Relaxed structures from a DFT study of the Ga vacancy at the As core of the 90° Shockley partial in GaAs (F-43m)

They can include metastable forms and reference structures, such as a clean host or a free molecule. Learned potentials proposed many of the starting structures, and made any amorphous part.

The defect in the dipole's cell (As288Ga287, charge -3), relaxed in r2SCAN:
575
Lattice="19.6274 -19.6999 0.0151 21.968 19.6999 -0.0305 0 0 16.0337" pbc="T T T"
As 20.425 -16.826 0.012
Ga 22.715 -15.998 0.011
As 15.681 -13.525 0.011
As 22.621 -13.541 0.008
Ga 17.995 -12.71 0.009
As 10.983 -10.235 0.016
As 17.969 -10.246 0.008
Ga 20.286 -9.433 0.005
As 20.322 -6.974 0.005
As 27.202 -6.993 -0.001
Ga 22.64 -6.151 0.002
Ga 29.506 -6.181 0.02
Ga 8.593 -6.112 0.016
As 29.566 -3.751 0.024
As 36.196 -3.774 0.01
As 8.498 -3.655 0.017
As 22.759 -3.695 -0.002
Ga 3.801 -2.866 0.016
Ga 18.192 -2.864 0
Ga 25.082 -2.862 -0.002
As 18.538 -0.421 0
Ga 27.969 0.34 0.021
Ga 1.094 0.413 0.026
As 21.158 2.868 -0.004
As 35.434 2.852 0.023
As 14.365 3.004 -0.009
Ga 23.501 3.693 -0.001
Ga 37.732 3.708 -0.015
Ga 16.65 3.754 0
As 30.618 6.104 0.022
As 16.716 6.189 0.007
As 23.6 6.153 -0.002
Ga 19.013 6.993 -0.001
Ga 25.939 6.958 0.007
Ga 32.942 6.972 0.003
As 12.133 9.417 -0.01
As 19.025 9.439 0.005
As 25.956 9.426 -0.001
Ga 14.425 10.232 0.032
Ga 21.324 10.264 -0.004
Ga 28.282 10.256 0.01
As 21.276 12.719 -0.006
As 28.246 12.725 -0.007
Ga 16.668 13.489 0
Ga 23.58 13.541 -0.01
As 23.466 15.997 -0.018
Ga 18.818 16.808 -0.012
As 3.44 -0.415 0.081
Ga 7.906 0.401 0.058
As 14.385 12.667 0.082
Ga 31.838 -2.817 0.22
Ga 30.702 3.604 0.16
Ga 13.891 0.622 0.27
As 32.151 -0.436 0.936
Ga 11.646 0.613 1.302
As 34.614 -0.572 1.75
Ga 12.176 -6.043 1.943
As 12.239 -3.56 1.851
Ga 24.35 0.407 1.934
As 10.974 2.935 1.895
Ga 8.705 7.018 1.945
As 16.969 -16.815 2.012
Ga 19.269 -15.99 2.017
As 19.164 -13.535 2.012
As 26.047 -13.505 1.988
Ga 14.482 -12.71 2.015
Ga 21.468 -12.719 2.01
As 21.434 -10.264 2.007
As 28.308 -10.254 1.989
As 14.479 -10.232 2.008
Ga 30.616 -9.488 2.004
Ga 9.819 -9.385 2.029
Ga 16.807 -9.416 2.014
Ga 23.735 -9.437 2.007
As 30.6 -7.069 2.013
As 16.844 -6.95 2.018
As 23.762 -6.991 2.004
As 9.827 -6.889 2.016
Ga 26.067 -6.181 1.999
Ga 19.18 -6.144 2.012
As 5.019 -3.669 2.028
As 19.307 -3.686 2.016
As 26.151 -3.743 1.992
Ga 35.036 -2.976 2.013
Ga 21.648 -2.856 2.001
Ga 28.426 -2.874 1.989
Ga 14.684 -2.803 1.979
As 29.081 -0.547 1.953
As 21.981 -0.411 1.985
Ga 17.507 0.413 2.032
Ga 39.245 0.426 1.981
As 4.236 2.873 2
As 17.726 2.871 2.005
As 24.671 2.859 1.985
Ga 27.073 3.63 1.993
Ga 34.068 3.644 1.998
Ga 20.035 3.695 2.004
Ga 6.49 3.755 1.961
Ga 13.217 3.825 1.969
As 27.115 6.116 1.999
As 34.138 6.136 1.99
As 13.274 6.243 2.002
As 20.138 6.152 2.003
Ga 29.469 6.928 2.039
Ga 15.579 6.995 2.011
Ga 22.452 6.979 2.002
As 15.579 9.429 2.027
As 22.478 9.441 2.002
As 29.47 9.427 2.012
Ga 17.869 10.251 2.009
Ga 24.796 10.263 2.001
As 17.821 12.695 2.009
As 24.761 12.727 1.997
Ga 20.105 13.531 1.999
Ga 27.078 13.568 2.001
As 19.989 15.983 1.988
Ga 22.268 16.817 1.983
As 21.942 19.274 1.988
Ga 32.866 -6.221 2.12
Ga 7.34 -2.789 2.064
As 15.214 -0.394 2.06
Ga 4.641 0.423 2.067
As 31.848 2.596 2.066
As 32.783 -3.801 2.243
As 7.027 -0.335 2.203
As 11.756 -0.356 3.633
Ga 27.771 0.322 3.808
Ga 35.628 0.414 3.835
Ga 11.189 -2.744 3.913
As 38.044 -0.418 3.926
Ga 9.86 3.806 3.924
As 9.849 6.236 3.941
As 20.433 -16.825 4.018
Ga 22.724 -15.996 4.022
As 15.675 -13.54 4.012
As 22.617 -13.545 4.014
Ga 17.991 -12.72 4.016
Ga 24.908 -12.72 4.008
As 10.984 -10.252 4.027
As 17.97 -10.257 4.012
As 24.865 -10.276 4.008
Ga 27.161 -9.469 3.998
Ga 13.303 -9.38 4.005
Ga 20.287 -9.44 4.012
As 20.326 -6.983 4.01
As 27.161 -7.043 4.006
As 13.323 -6.889 3.984
Ga 29.467 -6.295 4.015
Ga 22.641 -6.152 4.006
Ga 15.679 -6.102 4.021
Ga 8.671 -5.997 4.027
As 29.442 -3.898 3.981
As 36.206 -3.751 4.019
As 22.762 -3.7 4.002
As 15.777 -3.636 4.03
As 8.696 -3.488 4.032
Ga 3.775 -2.878 4.02
Ga 25.082 -2.872 3.988
Ga 18.162 -2.845 4.018
As 3.435 -0.422 4.019
As 25.407 -0.433 3.952
Ga 1.113 0.418 3.997
Ga 14.056 0.4 4.047
Ga 20.885 0.416 4.021
As 28.226 2.775 3.997
As 14.291 2.874 3.957
As 21.173 2.869 4.002
As 35.396 2.874 3.963
As 7.576 3 3.99
Ga 30.693 3.505 4.003
Ga 16.589 3.687 4.002
Ga 23.518 3.687 3.988
Ga 37.721 3.691 3.977
As 30.625 6.044 4.048
As 16.687 6.143 4.012
As 23.613 6.155 3.998
Ga 32.94 6.948 3.996
Ga 12.14 7.026 4.003
Ga 18.989 6.963 4.005
Ga 25.953 6.968 3.994
As 12.129 9.45 4.01
As 19.012 9.416 4.007
As 25.98 9.446 3.999
Ga 14.435 10.22 4.036
Ga 21.312 10.25 4.005
Ga 28.311 10.296 4.006
As 21.267 12.706 4.001
As 28.306 12.785 3.999
Ga 16.67 13.505 4.017
Ga 23.568 13.53 3.997
As 23.447 15.985 3.989
Ga 18.819 16.833 3.981
As 18.529 -0.403 4.076
As 14.405 12.645 4.07
Ga 31.612 -2.895 4.267
Ga 8.068 0.61 4.29
As 31.049 -0.502 4.692
Ga 10.307 0.603 5.327
As 28.832 -0.648 5.793
As 34.752 -0.469 5.924
Ga 39.229 0.416 5.926
As 10.944 2.925 5.905
As 16.95 -16.823 6.014
Ga 19.258 -16.001 6.021
As 19.158 -13.542 6.022
As 26.045 -13.503 6.026
Ga 14.496 -12.709 6.014
Ga 21.464 -12.725 6.021
As 21.429 -10.269 6.018
As 28.31 -10.258 6.002
As 14.482 -10.234 6.005
Ga 30.611 -9.47 6.03
Ga 9.818 -9.391 6.027
Ga 16.811 -9.424 6.014
Ga 23.73 -9.445 6.01
As 16.852 -6.962 6.01
As 23.751 -6.999 6.013
As 30.602 -7.047 6.037
As 9.825 -6.896 6.029
Ga 19.186 -6.151 6.013
Ga 26.056 -6.202 6.009
Ga 12.171 -6.047 6.008
As 26.117 -3.765 6.01
As 4.993 -3.7 6.015
As 19.316 -3.696 6.009
As 12.226 -3.558 6.006
Ga 28.421 -3.039 5.983
Ga 21.657 -2.864 6.006
Ga 35.052 -2.925 6.012
Ga 7.299 -2.809 6.014
As 22.009 -0.421 6.01
Ga 24.347 0.418 5.969
As 4.232 2.877 6.014
As 17.706 2.868 6.011
As 24.657 2.868 5.996
Ga 13.236 3.718 5.97
Ga 20.03 3.684 6.002
Ga 27.04 3.655 5.959
Ga 34.224 3.661 6.02
Ga 6.497 3.757 6.019
As 20.133 6.146 6.008
As 27.104 6.131 6.001
As 34.151 6.14 6.002
As 13.261 6.166 5.99
Ga 29.453 6.942 6.013
Ga 8.71 7.007 5.963
Ga 15.559 6.969 6.016
Ga 22.451 6.968 6
As 15.572 9.41 6.035
As 22.474 9.429 6.005
As 29.465 9.435 6.014
Ga 17.867 10.23 6.011
Ga 24.793 10.248 6.002
As 17.828 12.674 6.007
As 24.75 12.711 5.999
Ga 20.106 13.533 6.002
Ga 27.065 13.545 5.996
As 19.99 15.99 5.986
Ga 22.272 16.825 5.991
As 21.963 19.285 5.97
Ga 32.894 -6.258 6.09
As 32.838 -3.836 6.15
Ga 14.639 -2.776 6.057
As 6.745 -0.398 6.095
Ga 4.463 0.413 6.057
Ga 17.331 0.422 6.071
As 31.92 2.78 6.131
As 14.934 -0.326 6.197
Ga 32.463 0.341 6.443
As 10.196 -0.383 7.637
Ga 10.809 -2.771 7.913
As 25.504 -0.425 7.945
Ga 27.91 0.385 7.882
Ga 35.904 0.381 7.88
Ga 9.875 3.774 7.925
As 20.427 -16.826 8.027
Ga 22.716 -15.998 8.028
As 15.674 -13.534 8.025
As 22.622 -13.54 8.025
Ga 17.992 -12.714 8.028
Ga 24.905 -12.678 8.017
As 10.98 -10.256 8.035
As 17.966 -10.251 8.024
As 24.879 -10.236 8.017
Ga 13.309 -9.418 8.013
Ga 20.285 -9.435 8.023
Ga 27.184 -9.432 8.006
As 20.321 -6.976 8.023
As 27.203 -6.989 8.016
As 13.351 -6.941 7.99
Ga 22.641 -6.151 8.019
Ga 29.511 -6.195 8.038
Ga 8.592 -6.114 8.033
Ga 15.699 -6.138 8.017
As 36.21 -3.789 8.002
As 8.497 -3.656 8.034
As 15.829 -3.68 8.011
As 22.762 -3.693 8.019
As 29.563 -3.748 8.031
Ga 3.8 -2.866 8.032
Ga 18.191 -2.866 8.016
Ga 25.087 -2.864 8.008
As 18.543 -0.422 8.014
As 38.212 -0.436 7.971
Ga 1.094 0.413 8.04
Ga 20.873 0.417 7.993
As 28.204 2.834 7.976
As 35.441 2.822 8.017
As 7.631 2.881 7.999
As 21.162 2.868 8.009
As 14.366 3.003 8.007
Ga 23.506 3.692 7.998
Ga 37.744 3.702 8.006
Ga 16.651 3.755 8.016
As 30.608 6.091 8.036
As 9.844 6.207 7.961
As 16.716 6.19 8.021
As 23.6 6.152 8.009
Ga 32.942 6.945 8.007
Ga 12.143 6.986 7.992
Ga 19.013 6.993 8.014
Ga 25.938 6.954 8.006
As 12.135 9.413 8.003
As 19.024 9.44 8.019
As 25.956 9.423 8.011
Ga 14.43 10.218 8.043
Ga 28.282 10.25 8.018
Ga 21.324 10.263 8.01
As 21.275 12.719 8.007
As 28.246 12.72 8.008
Ga 16.679 13.474 8.009
Ga 23.579 13.539 8.005
As 23.464 15.996 7.996
Ga 18.831 16.8 7.998
As 3.44 -0.415 8.097
Ga 7.905 0.4 8.075
Ga 30.615 3.594 8.067
As 14.396 12.651 8.083
Ga 31.878 -3.012 8.23
Ga 13.891 0.622 8.285
As 32.437 -0.631 8.759
Ga 11.646 0.613 9.317
As 34.727 -0.617 9.784
As 12.237 -3.564 9.867
Ga 24.336 0.417 9.949
As 10.974 2.934 9.911
As 16.977 -16.818 10.03
Ga 19.278 -15.99 10.034
As 19.166 -13.535 10.029
As 26.047 -13.506 10.005
Ga 14.463 -12.752 10.032
Ga 21.471 -12.716 10.027
As 14.462 -10.264 10.025
As 21.438 -10.26 10.024
As 28.308 -10.257 10.006
Ga 30.619 -9.503 10.02
Ga 9.818 -9.393 10.043
Ga 16.795 -9.435 10.031
Ga 23.741 -9.431 10.024
As 30.606 -7.082 10.029
As 16.836 -6.964 10.035
As 23.77 -6.981 10.022
As 9.826 -6.895 10.032
Ga 19.174 -6.152 10.029
Ga 26.078 -6.171 10.018
Ga 12.174 -6.047 9.959
As 5.018 -3.67 10.043
As 19.303 -3.691 10.034
As 26.168 -3.718 10.015
Ga 35.099 -3.037 10.034
Ga 21.644 -2.859 10.019
Ga 28.48 -2.934 10.033
Ga 14.683 -2.805 9.994
As 28.788 -0.48 9.971
As 21.974 -0.411 10.004
Ga 17.509 0.413 10.046
Ga 39.254 0.425 9.996
As 4.237 2.872 10.016
As 17.729 2.872 10.02
As 24.655 2.865 10.003
Ga 27.042 3.649 10.01
Ga 34.147 3.553 10.025
Ga 20.039 3.695 10.018
Ga 6.491 3.754 9.977
Ga 13.218 3.824 9.985
As 27.102 6.125 10.015
As 34.099 6.066 10.01
As 13.275 6.241 10.018
As 20.139 6.153 10.019
Ga 29.452 6.93 10.049
Ga 8.705 7.014 9.962
Ga 15.58 6.992 10.027
Ga 22.454 6.978 10.016
As 15.581 9.425 10.044
As 22.477 9.439 10.017
As 29.466 9.426 10.026
Ga 17.872 10.246 10.026
Ga 24.796 10.259 10.016
As 17.825 12.691 10.026
As 24.76 12.724 10.012
Ga 20.109 13.525 10.015
Ga 27.076 13.566 10.015
As 19.993 15.977 10.004
Ga 22.272 16.814 10
As 21.948 19.271 10.005
Ga 32.891 -6.293 10.138
Ga 7.338 -2.789 10.08
As 15.215 -0.395 10.075
Ga 4.641 0.423 10.084
As 31.706 2.762 10.147
As 7.026 -0.336 10.22
As 32.846 -3.871 10.263
Ga 31.04 0.374 10.489
As 11.756 -0.356 11.648
Ga 11.188 -2.744 11.928
As 38.065 -0.429 11.946
Ga 27.666 0.385 11.943
Ga 35.667 0.401 11.931
Ga 9.86 3.804 11.941
As 20.437 -16.825 12.036
Ga 22.727 -15.996 12.039
As 15.671 -13.546 12.033
As 22.618 -13.545 12.031
Ga 17.991 -12.722 12.032
Ga 24.909 -12.72 12.024
As 10.98 -10.263 12.042
As 17.968 -10.26 12.03
As 24.866 -10.275 12.025
Ga 27.162 -9.473 12.016
Ga 13.3 -9.388 12.022
Ga 20.287 -9.441 12.028
As 20.326 -6.983 12.027
As 27.159 -7.043 12.024
As 13.32 -6.895 11.999
Ga 29.471 -6.325 12.033
Ga 22.641 -6.152 12.024
Ga 15.676 -6.107 12.037
Ga 8.67 -5.997 12.041
As 29.459 -3.917 12.025
As 22.761 -3.699 12.019
As 15.774 -3.639 12.046
As 8.695 -3.488 12.046
Ga 3.775 -2.879 12.037
Ga 25.082 -2.877 12.019
Ga 18.158 -2.847 12.034
As 3.436 -0.423 12.036
As 25.352 -0.425 11.993
Ga 1.114 0.417 12.017
Ga 20.879 0.418 12.041
As 28.169 2.816 12.046
As 14.292 2.874 11.973
As 21.171 2.87 12.021
As 35.411 2.851 12.017
As 7.576 2.999 12.006
Ga 16.59 3.688 12.018
Ga 23.515 3.691 12.018
Ga 37.74 3.69 11.997
As 16.687 6.143 12.03
As 9.849 6.234 11.958
As 23.61 6.157 12.018
Ga 32.942 6.935 12.028
Ga 12.141 7.021 12.02
Ga 18.99 6.963 12.023
Ga 25.949 6.967 12.025
As 12.132 9.443 12.028
As 19.012 9.416 12.027
As 25.977 9.446 12.018
Ga 21.313 10.248 12.023
Ga 28.307 10.298 12.023
As 21.267 12.705 12.02
As 28.304 12.786 12.013
Ga 16.68 13.49 12.042
Ga 23.569 13.527 12.014
As 23.447 15.983 12.007
Ga 18.836 16.819 12.006
As 36.223 -3.766 12.064
As 18.525 -0.404 12.092
Ga 14.057 0.4 12.062
As 30.601 6.088 12.084
Ga 14.44 10.207 12.059
As 14.415 12.63 12.107
Ga 30.602 3.59 12.169
Ga 31.67 -3.033 12.275
Ga 8.068 0.609 12.307
As 31.155 -0.632 12.804
Ga 10.308 0.602 13.343
As 28.858 -0.625 13.809
As 10.944 2.925 13.922
As 16.955 -16.823 14.036
Ga 19.262 -16 14.037
As 19.16 -13.542 14.038
As 26.045 -13.504 14.042
Ga 14.495 -12.709 14.038
Ga 21.465 -12.724 14.036
As 21.43 -10.268 14.034
As 28.31 -10.26 14.019
As 14.481 -10.235 14.022
Ga 30.613 -9.475 14.047
Ga 9.818 -9.387 14.044
Ga 16.81 -9.424 14.032
Ga 23.732 -9.442 14.027
As 16.851 -6.963 14.026
As 23.755 -6.995 14.03
As 9.825 -6.893 14.042
Ga 19.185 -6.151 14.029
Ga 26.062 -6.197 14.032
Ga 12.172 -6.045 14.022
As 26.128 -3.756 14.03
As 4.994 -3.699 14.032
As 19.313 -3.696 14.023
As 12.225 -3.557 14.021
Ga 28.438 -3.031 14.026
Ga 21.652 -2.865 14.026
Ga 35.05 -2.929 14.049
Ga 7.3 -2.809 14.031
As 34.741 -0.476 13.976
As 21.994 -0.42 14.034
Ga 24.325 0.425 14.03
Ga 39.231 0.417 13.961
As 4.232 2.877 14.031
As 17.705 2.868 14.029
As 24.649 2.872 14.03
Ga 13.237 3.718 13.987
Ga 20.029 3.685 14.023
Ga 6.497 3.756 14.036
As 20.133 6.146 14.027
As 27.099 6.135 14.036
As 34.149 6.141 14.031
As 13.261 6.166 14.009
Ga 8.71 7.006 13.98
Ga 15.559 6.968 14.037
Ga 22.45 6.969 14.024
As 22.474 9.43 14.025
As 29.461 9.451 14.034
Ga 17.867 10.23 14.033
Ga 24.793 10.248 14.023
As 17.829 12.674 14.038
As 24.75 12.711 14.017
Ga 20.107 13.532 14.024
Ga 27.065 13.545 14.014
As 19.992 15.989 14.017
Ga 22.274 16.824 14.012
As 21.964 19.284 13.989
As 30.603 -7.054 14.059
Ga 32.889 -6.253 14.119
Ga 14.638 -2.775 14.072
As 6.745 -0.398 14.112
Ga 4.463 0.413 14.074
Ga 17.329 0.422 14.088
Ga 27.03 3.657 14.058
Ga 34.214 3.662 14.063
Ga 29.441 6.966 14.069
As 15.572 9.409 14.063
As 32.835 -3.831 14.228
As 14.932 -0.326 14.213
As 31.906 2.783 14.17
Ga 32.488 0.354 14.622
As 10.197 -0.382 15.654
Ga 10.81 -2.77 15.93
Ga 35.877 0.399 15.944
Ga 9.875 3.775 15.942
Ga 24.903 -12.679 16.034
As 24.877 -10.238 16.033
Ga 13.314 -9.405 16.03
Ga 27.182 -9.432 16.022
As 13.354 -6.931 16.005
Ga 15.703 -6.132 16.033
As 15.831 -3.676 16.027
As 25.525 -0.431 15.962
As 38.192 -0.43 15.992
Ga 20.865 0.418 16.019
As 28.258 2.811 16.017
As 7.631 2.882 16.016
As 9.844 6.208 15.979
Ga 12.142 6.989 16.011
